Relaxed structures: amorphous B54Si30Ba16 oxide

A learned potential made each cell by melting and quenching, and DFT then relaxed it at 0 K.

A cell of the glass, with its volume free (B22Ba6O63Si12), relaxed in r2SCAN+rVV10:
103
Lattice="11.1856 0 0 0 11.1856 0 0 0 11.1856" pbc="T T T"
Si 6.487 10.607 0.105
O 1.525 6.673 0.387
B 1.624 8.01 0.501
O 7.958 10.231 0.591
B 5.105 5.541 0.727
O 6.109 6.513 0.829
Si 9.526 10.424 0.758
Ba 6.826 2.747 0.907
O 10.587 5.58 1.052
B 7.414 6.407 1.169
O 5.796 0.221 1.319
O 7.991 5.152 1.269
O 8.188 7.531 1.33
O 0.796 1.811 1.484
O 9.564 3.148 1.473
O 4.967 4.479 1.51
O 2.295 8.549 1.57
O 10.005 9.094 1.581
O 9.696 0.52 1.78
O 3.462 1.86 1.766
Si 9.485 4.756 1.834
B 2.824 9.759 1.935
Si 10.468 1.926 2.037
B 9.27 7.968 2.043
O 4.145 9.907 2.107
Si 2.121 1.239 2.295
O 1.932 10.779 2.29
B 5.105 10.865 2.43
O 9.647 7.507 3.253
O 9.561 5.046 3.403
O 10.536 2.187 3.64
O 6.97 3.146 3.581
O 5.488 11.161 3.649
O 1.894 1.687 3.88
Ba 4.226 3.541 3.89
B 9.97 6.261 4.066
O 0.266 6.375 4.219
Ba 0.249 9.232 4.253
O 1.132 4.107 4.354
B 1.248 5.489 4.447
Si 0.667 2.575 4.519
B 7.211 3.905 4.649
O 2.507 5.937 4.786
O 2.597 8.392 4.822
Ba 7.678 0.822 4.858
O 6.42 5.015 4.931
O 9.396 6.374 5.356
B 2.715 7.214 5.397
O 10.025 0.013 5.571
O 8.098 3.463 5.651
O 4.964 1.764 5.825
Ba 4.447 10.182 5.795
O 0.441 2.132 6.043
B 6.192 5.762 6.085
O 7.01 10.003 6.315
O 1.217 10.77 6.416
Si 11.116 0.64 6.526
O 4.894 5.729 6.508
O 7.086 6.642 6.6
Si 8.713 6.822 6.708
O 3.031 7.106 6.764
B 7.969 3.523 7.018
O 9.024 8.383 7.03
B 5.153 2.005 7.104
B 3.871 6.174 7.287
Si 7.939 9.525 7.509
O 6.864 4.063 7.603
O 8.936 2.865 7.717
B 1.787 10.512 7.651
O 4.732 3.113 7.846
O 6.019 1.157 7.884
O 9.21 5.839 7.903
O 2.936 11.169 7.931
O 10.94 0.788 8.151
O 8.713 10.746 8.277
B 5.873 3.626 8.522
O 1.208 9.618 8.508
O 4.627 9.69 8.548
O 3.64 5.674 8.564
O 7.122 8.8 8.725
B 9.194 3.003 9.064
B 9.803 5.44 9.06
B 3.7 10.724 9.108
Si 9.737 0.398 9.172
B 5.73 0.811 9.17
O 5.209 7.205 9.309
Si 5.655 8.732 9.35
O 4.448 0.673 9.641
O 9.427 4.211 9.636
B 4.347 6.21 9.612
O 10.753 6.166 9.701
O 9.242 1.844 9.805
O 5.976 3.629 9.832
B 1.706 9.539 9.799
O 6.732 0.502 10.073
O 2.846 10.194 10.145
Ba 3.253 3.086 10.508
O 10.208 10.759 10.514
O 1.13 4.2 10.665
O 1.048 8.774 10.699
O 4.186 5.69 10.854
O 5.697 9.286 10.874
Si 0.46 5.575 10.978

A cell of the glass, with its volume free (B20Ba6O60Si12), relaxed in r2SCAN+rVV10:
98
Lattice="11.2332 0 0 0 11.2332 0 0 0 11.2332" pbc="T T T"
Si 6.945 9.2 0.063
O 0.57 10.223 0.143
O 2.437 0.466 0.171
O 6.397 1.819 0.17
Ba 8.511 3.408 0.597
O 6.492 5.849 0.671
O 10.911 2.722 0.789
Si 3.345 5.81 0.822
B 1.386 11.074 0.813
O 10.921 7.845 0.915
B 0.332 3.46 1.648
O 4.327 4.695 1.558
O 6.602 9.039 1.639
Ba 4.102 1.94 1.7
O 2.598 6.729 1.822
Si 5.788 5.271 2.05
B 10.346 8.209 2.097
O 1.246 0.046 2.161
O 1.605 3.167 2.196
O 10.959 4.67 2.161
O 9.372 7.357 2.601
O 2.009 8.878 2.615
O 6.748 4.172 2.689
O 10.654 9.356 2.78
B 2.135 7.492 2.936
O 5.478 6.542 2.967
Si 0.916 9.955 3.083
Si 6.629 9.425 3.203
B 2.151 3.564 3.438
O 0.84 6.944 3.407
O 6.571 11.007 3.434
Si 0.259 5.442 3.478
O 4.214 0.243 3.583
B 8.569 7.596 3.676
O 3.237 2.992 3.913
O 7.966 8.805 3.898
O 5.356 8.825 4.024
B 5.419 0.236 4.09
O 1.474 4.563 4.143
O 3.113 7.339 4.067
Si 4.716 7.355 4.138
B 7.034 3.889 4.17
O 6.82 2.468 4.323
O 8.424 4.207 4.431
B 9.018 5.391 4.578
O 8.311 6.604 4.587
O 1.016 10.403 4.636
O 10.386 5.477 4.669
O 6.131 4.642 4.997
O 5.682 0.727 5.402
B 6.551 1.794 5.444
Ba 2.792 1.108 5.621
O 5.01 6.665 5.582
B 5.451 5.382 5.85
Si 0.325 9.905 6.096
Ba 1.748 6.511 6.151
O 0.103 8.321 6.165
O 10.185 10.684 6.315
O 7.062 2.081 6.719
Ba 8.727 8.501 6.928
O 2.718 3.596 7.04
O 0.701 2.315 7.144
O 5.048 4.923 7.096
O 1.506 10.42 7.139
O 6.159 9.223 7.185
B 5.038 9.73 7.267
O 3.883 10.297 7.316
O 4.901 2.324 7.673
B 1.468 3.21 7.687
O 8.928 5.9 7.719
B 6.193 1.844 7.771
Si 4.18 3.764 7.759
Ba 9.616 1.29 7.869
B 2.519 9.949 8.022
O 2.54 8.487 8.166
B 8.822 4.873 8.431
O 6.622 1.154 8.844
O 2.307 6.293 8.826
O 1.233 3.907 8.89
O 8.75 10.308 8.934
O 8.721 3.827 9.147
B 2.157 7.647 9.15
O 3.84 4.175 9.291
O 2.484 10.628 9.287
Si 2.369 4.841 9.572
O 10.408 8.811 9.726
B 9.209 9.541 9.894
O 4.286 0.826 10.067
B 3.076 0.181 10.183
Si 5.917 0.787 10.302
O 1.586 7.959 10.341
O 6.373 7.841 10.588
O 6.188 10.46 10.653
Si 0.272 8.707 10.911
O 4.382 6.659 11.092
O 8.546 9.295 11.113
O 2.259 4.999 11.16
B 5.749 6.785 11.171

A cell of the glass, with its volume free (B22Ba7O62Si11), relaxed in r2SCAN+rVV10:
102
Lattice="11.141 0 0 0 11.141 0 0 0 11.141" pbc="T T T"
B 6.187 3.483 0.194
B 4.944 5.678 0.214
O 2.246 1.408 0.296
O 3.24 8.677 0.424
Si 4.906 8.526 0.532
O 3.744 5.199 0.713
O 10.001 10.256 0.678
Ba 10.962 5.984 0.905
O 7.323 3.208 0.961
B 10.719 9.455 1.312
B 8.419 3.959 1.404
O 8.326 5.392 1.367
Ba 5.89 0.585 1.521
O 7.472 7.589 1.536
O 9.534 3.39 1.798
B 7.348 6.254 1.774
Si 2.101 1.744 1.857
O 2.17 3.449 1.911
O 0.321 8.593 1.889
O 5.293 8.603 2.136
Si 2.981 4.828 2.161
O 0.679 1.339 2.447
O 6.204 5.791 2.364
O 7.501 9.844 2.432
B 6.755 8.527 2.454
O 2.055 6.057 2.567
O 3.363 1.072 2.682
O 4.177 4.478 3.22
Ba 2.681 8.578 3.176
Si 5.377 5.441 3.686
B 7.971 9.366 3.662
O 10.485 5.538 3.782
O 7.157 8.261 3.86
Ba 10.568 2.759 4.049
O 5.043 0.407 4.121
B 3.657 0.862 4.088
O 4.68 6.792 4.301
O 9.085 9.748 4.344
B 0.085 6.281 4.42
O 6.385 4.768 4.713
O 2.8 10.888 4.666
O 3.472 2.057 4.889
O 7.121 0.333 5.106
O 7.807 2.649 5.057
B 5.788 0.189 5.246
O 0.793 7.069 5.16
O 9.356 0.799 5.335
B 9.305 10.562 5.423
B 4.837 7.244 5.589
B 8.011 1.315 5.666
Si 6.715 3.604 5.779
O 4.779 8.562 5.84
O 1.065 9.48 5.851
B 4.031 2.477 6.043
Si 1.932 10.873 6.015
O 1.081 1.12 6.127
O 5.331 2.871 6.203
O 1.006 3.749 6.452
Si 0.9 8.025 6.516
O 5.234 10.956 6.452
O 4.905 6.283 6.552
O 9.552 9.951 6.624
O 7.827 1.521 7.106
Si 1.555 2.327 7.142
O 7.323 4.337 7.09
Si 5.424 9.465 7.102
O 3.21 2.532 7.168
O 2.277 7.543 7.247
B 0.519 4.524 7.505
O 10.882 7.68 7.531
O 2.576 10.75 7.495
O 6.805 8.967 7.635
O 10.329 4.561 7.687
B 4.999 6.068 7.873
B 9.608 10.319 7.928
B 8.726 1.552 8.094
B 7.264 5.11 8.19
O 1.396 5.258 8.302
O 4.298 9.329 8.315
B 3.079 9.899 8.434
O 9.459 0.433 8.463
O 6.197 5.925 8.492
Si 2.369 6.514 8.513
O 1.044 2.264 8.626
O 3.872 5.898 8.636
B 10.386 8.061 8.803
O 8.942 2.634 8.914
O 9.893 9.371 8.875
Si 9.564 4.148 9.081
O 8.261 5.161 9.113
O 2.314 9.589 9.54
O 10.256 7.263 9.828
Ba 3.186 3.11 9.92
O 2.153 7.265 9.948
Ba 7.603 8.078 9.862
O 10.478 4.169 10.356
B 2.571 8.523 10.361
O 5.738 9.631 10.929
Ba 10.735 1.51 10.958
O 5.406 2.479 10.971
O 5.93 4.818 10.988
O 5.17 7.012 11.089

A cell of the glass, with its volume free (B20Ba6O60Si12), relaxed in r2SCAN+rVV10:
98
Lattice="11.2477 0 0 0 11.2477 0 0 0 11.2477" pbc="T T T"
O 4.833 1.801 0.01
Si 3.825 3.055 0.099
Si 9.15 5.762 0.211
O 10.527 6.63 0.321
Si 9.172 10.168 0.275
Si 6.458 9.331 0.413
O 2.4 2.417 0.549
Si 10.348 1.587 0.633
O 5.476 10.649 0.607
O 7.31 1.363 0.894
Ba 2.609 10.225 0.924
Si 5.753 0.946 0.996
B 10.355 7.972 0.953
O 4.056 4.17 1.221
O 0.413 1.156 1.482
Ba 2.109 6.229 1.518
O 6.325 4.583 1.626
O 8.62 5.089 1.562
B 5.039 5.068 1.72
O 0.356 8.366 1.697
O 9.332 2.158 1.766
O 9.215 7.856 1.806
O 6.974 8.77 1.822
Si 1.593 2.181 1.937
O 8.912 10.231 1.873
B 8.036 1.825 1.968
O 4.612 6.234 2.162
B 7.409 5.183 2.263
B 8.4 8.91 2.357
O 5.312 1.255 2.525
O 1.071 3.543 2.622
O 2.401 1.256 3.007
O 7.491 1.946 3.235
Si 0.622 8.655 3.289
O 4.08 9.848 3.325
O 1.108 10.246 3.343
B 6.206 1.514 3.522
O 7.363 5.704 3.473
O 1.774 7.656 3.748
O 8.275 8.814 3.806
B 1.339 4.225 3.861
Ba 5.726 7.636 3.961
Si 1.844 0.199 4.118
O 2.723 4.312 4.079
O 10.615 8.554 4.296
O 0.385 4.793 4.553
B 9.257 8.317 4.64
B 4.048 10.254 4.57
O 5.807 1.239 4.786
O 0.718 1.005 5.025
Ba 9.046 4.823 5.022
B 3.451 4.857 5.096
O 2.995 11.012 5.143
O 4.818 4.973 5.198
B 10.902 1.621 5.391
O 4.994 9.832 5.536
O 9.899 2.229 5.759
O 9.034 7.619 5.76
B 6.332 1.271 6.035
Ba 0.915 6.943 6.158
O 2.999 5.447 6.275
O 6.981 2.386 6.482
B 4.504 5.583 6.543
O 4.969 6.968 6.615
B 5.667 10.188 6.652
O 6.208 0.194 6.877
O 10.261 5.62 7.474
O 5.927 9.243 7.612
O 8.48 4.09 7.704
O 4.923 4.828 7.666
Si 7.525 2.814 7.947
B 9.835 4.479 7.962
Si 5.423 7.732 7.963
O 9.446 10.653 7.973
O 0.692 8.658 8.204
B 8.936 0.472 8.302
Ba 9.311 8.053 8.403
O 8.387 1.589 8.635
O 6.77 7.064 8.646
O 10.606 3.544 8.667
O 6.321 3.085 8.966
O 4.198 7.702 9.025
B 1.244 9.502 8.976
Si 5.226 4.288 9.114
O 1.786 10.345 9.727
B 6.876 6.341 9.833
O 3.893 3.75 9.883
B 10.339 3.6 9.994
O 5.944 5.382 10.102
O 9.48 4.567 10.408
B 4.267 7.972 10.399
O 7.99 6.587 10.595
O 5.573 8.28 10.829
O 7.739 9.843 10.761
O 10.879 2.709 10.866
O 9.76 0.355 11.025
O 10.19 8.981 11.102
O 3.215 7.954 11.197

A cell of the glass, with its volume free (B22Ba6O63Si12), relaxed in r2SCAN+rVV10:
103
Lattice="11.419 0 0 0 11.419 0 0 0 11.419" pbc="T T T"
O 8.648 7.162 0.1
O 9.169 9.827 0.129
O 3.457 1.914 0.211
B 0.535 0.911 0.477
O 2.131 5.749 0.546
O 10.787 0.072 0.645
O 1.77 0.221 0.618
B 2.925 0.852 0.893
O 6.594 4.28 1.471
Ba 11.098 6.359 1.632
O 0.424 1.867 1.794
Ba 4.221 5.757 2.036
Ba 5.722 9.677 2.047
O 3.574 0.474 2.065
O 1.215 8.54 2.076
O 3.612 8.221 2.336
B 0.368 2.962 2.399
O 6.497 7.142 2.418
O 10.415 9.121 2.523
O 5.384 2.328 2.589
B 2.36 7.862 2.644
B 0.349 9.41 2.639
B 7.646 6.728 2.733
Si 6.557 3.42 2.811
O 0.317 4.047 3.033
O 8.775 6.334 3.13
Si 4.34 1.282 3.203
B 9.422 9.92 3.153
O 7.922 2.704 3.326
O 2.026 6.717 3.322
O 8.159 9.552 3.26
O 0.779 10.494 3.354
O 9.929 11.035 3.865
O 5.185 0.167 4.026
O 6.06 4.451 4
B 11.271 11.273 3.978
O 3.366 2.085 4.222
O 0.344 0.834 4.811
Si 8.317 2.392 4.884
O 9.906 2.309 5.042
B 4.903 10.95 5.212
Ba 1.164 5.452 5.3
O 3.722 10.268 5.281
O 7.527 1.068 5.35
B 11.144 1.889 5.392
O 11.044 7.712 5.358
Ba 8.468 8.1 5.479
B 3.441 2.379 5.553
Si 6.56 4.681 5.577
O 7.795 3.635 5.782
O 3.064 3.641 5.939
O 1.678 9.345 5.914
O 6.894 6.167 5.986
O 5.893 10.889 6.132
B 7.197 11.417 6.096
B 2.986 9.549 6.173
O 0.459 2.619 6.307
B 4.002 4.626 6.341
O 3.884 1.466 6.47
O 5.305 4.146 6.502
O 3.6 5.866 6.492
Si 0.445 8.45 6.48
O 8.055 10.724 6.889
O 3.571 9.033 7.33
O 1.109 7.276 7.437
O 10.93 9.35 7.491
B 0.764 2.428 7.649
O 7.032 8.674 7.608
B 7.295 9.947 7.842
Si 3.395 1.293 8.034
O 1.837 1.704 8.057
Ba 5.417 6.812 8.155
B 3.941 9.863 8.366
O 3.519 11.15 8.379
O 11.357 3.037 8.529
B 1.103 7.115 8.799
O 6.887 10.705 8.932
O 4.283 2.137 9.085
Si 10.693 9.084 9.07
O 1.83 6.107 9.308
O 9.205 8.476 9.334
O 4.7 9.301 9.345
O 0.345 7.951 9.59
O 2.707 3.879 10.049
O 10.862 10.416 9.954
Si 5.952 10.098 10.13
Si 11.173 2.992 10.15
O 9.6 2.797 10.447
Si 3.938 2.925 10.479
Si 1.777 5.08 10.588
O 0.252 4.452 10.705
O 6.84 8.794 10.7
O 0.546 1.773 10.772
O 7.333 3.273 10.832
Si 8.437 8.599 10.775
B 8.627 3.616 10.895
O 5.051 3.957 11.032
O 6.789 5.648 10.964
B 10.279 10.611 11.202
B 8.084 5.909 11.284
O 5.494 10.983 11.321
B 6.416 4.216 11.401
O 9.001 4.883 11.397

A cell of the glass, with its volume free (B22Ba7O64Si12), relaxed in r2SCAN+rVV10:
105
Lattice="11.3535 0 0 0 11.3535 0 0 0 11.3535" pbc="T T T"
B 11.039 0.866 0.214
Si 2.47 1.439 0.192
Si 2.251 6.514 0.221
O 6.164 7.049 0.166
O 8.89 8.285 0.344
O 6.633 0.762 0.371
O 1.019 0.786 0.456
O 3.568 6.079 1.038
O 10.197 0.939 1.306
O 1.129 7.077 1.257
O 7.995 5.496 1.359
B 9.623 8.574 1.449
O 10.617 9.511 1.424
O 3.365 1.171 1.494
Si 6.667 6.399 1.549
B 4.289 5.168 1.742
O 3.823 3.94 2.1
O 5.494 5.544 2.238
O 1.182 4.12 2.379
O 10.171 4.407 2.374
B 10.559 0.748 2.609
O 9.452 7.919 2.647
B 11.331 9.78 2.568
Si 8.609 4.686 2.676
O 7.111 7.549 2.656
B 3.48 1.107 2.885
Si 1.014 7.206 2.861
Ba 6.852 1.203 3.01
O 0.016 11.06 3.05
O 7.726 3.487 3.128
Si 2.562 3.653 3.067
B 0.009 4.587 3.106
B 8.395 7.176 3.084
O 0.617 8.776 3.261
O 4.304 0.28 3.495
O 9.989 1.591 3.513
O 2.501 7.155 3.536
O 2.69 2.108 3.576
O 0.166 6.028 3.558
O 8.575 6.012 3.8
Ba 5.148 9.04 4.242
O 11.319 3.777 4.429
O 2.789 4.579 4.407
O 7.618 10.164 4.515
Si 10.393 2.508 4.783
Si 2.978 6.166 4.756
O 4.445 6.607 5.095
B 8.532 10.174 5.431
O 9.792 10.74 5.474
O 9.123 3.036 5.635
O 7.011 1.706 5.659
O 11.234 1.515 5.813
O 1.876 6.475 5.986
Ba 1.244 9.188 6.113
Ba 10.342 5.522 6.222
O 10.249 8.152 6.224
O 3.706 9.726 6.274
B 8.198 2.235 6.454
B 6.265 2.498 6.525
Ba 2.411 2.831 6.548
Si 10.23 0.481 6.604
O 4.998 2.812 6.7
O 6.334 8.05 6.657
O 8.267 9.44 6.746
Ba 5.794 5.486 6.884
B 9.187 8.323 6.963
B 6.782 9.227 6.979
O 8.901 1.166 7.142
B 2.555 6.246 7.239
O 7.317 3.07 7.325
O 3.227 5.137 7.436
O 6.088 10.333 7.397
Si 4.437 10.201 7.606
O 11.142 11.081 7.722
O 0.121 3.985 7.879
O 8.827 7.371 7.898
O 2.481 7.381 8.042
O 3.886 0.308 8.115
B 0.931 0.064 8.425
O 1.607 1.26 8.487
O 4.207 9.208 8.893
O 1.811 10.488 8.902
B 2.765 0.343 9.023
B 11.024 3.438 9.005
B 7.955 7.464 8.968
O 9.773 2.79 9.103
O 7.24 6.35 9.235
Si 3.519 7.805 9.242
O 4.717 6.718 9.309
O 7.864 8.666 9.611
Ba 5.654 2.217 9.684
B 9.496 1.675 9.818
O 8.207 1.3 10.078
O 0.336 3.431 10.224
Si 5.918 6.088 10.213
O 3.226 0.722 10.31
O 10.545 0.893 10.307
O 5.711 4.561 10.474
O 2.676 7.756 10.623
B 1.488 3.926 10.718
O 1.699 5.282 10.707
B 8.323 9.172 10.801
B 7.675 0.373 11.023
O 8.257 10.472 11.108
O 2.427 3.043 11.209
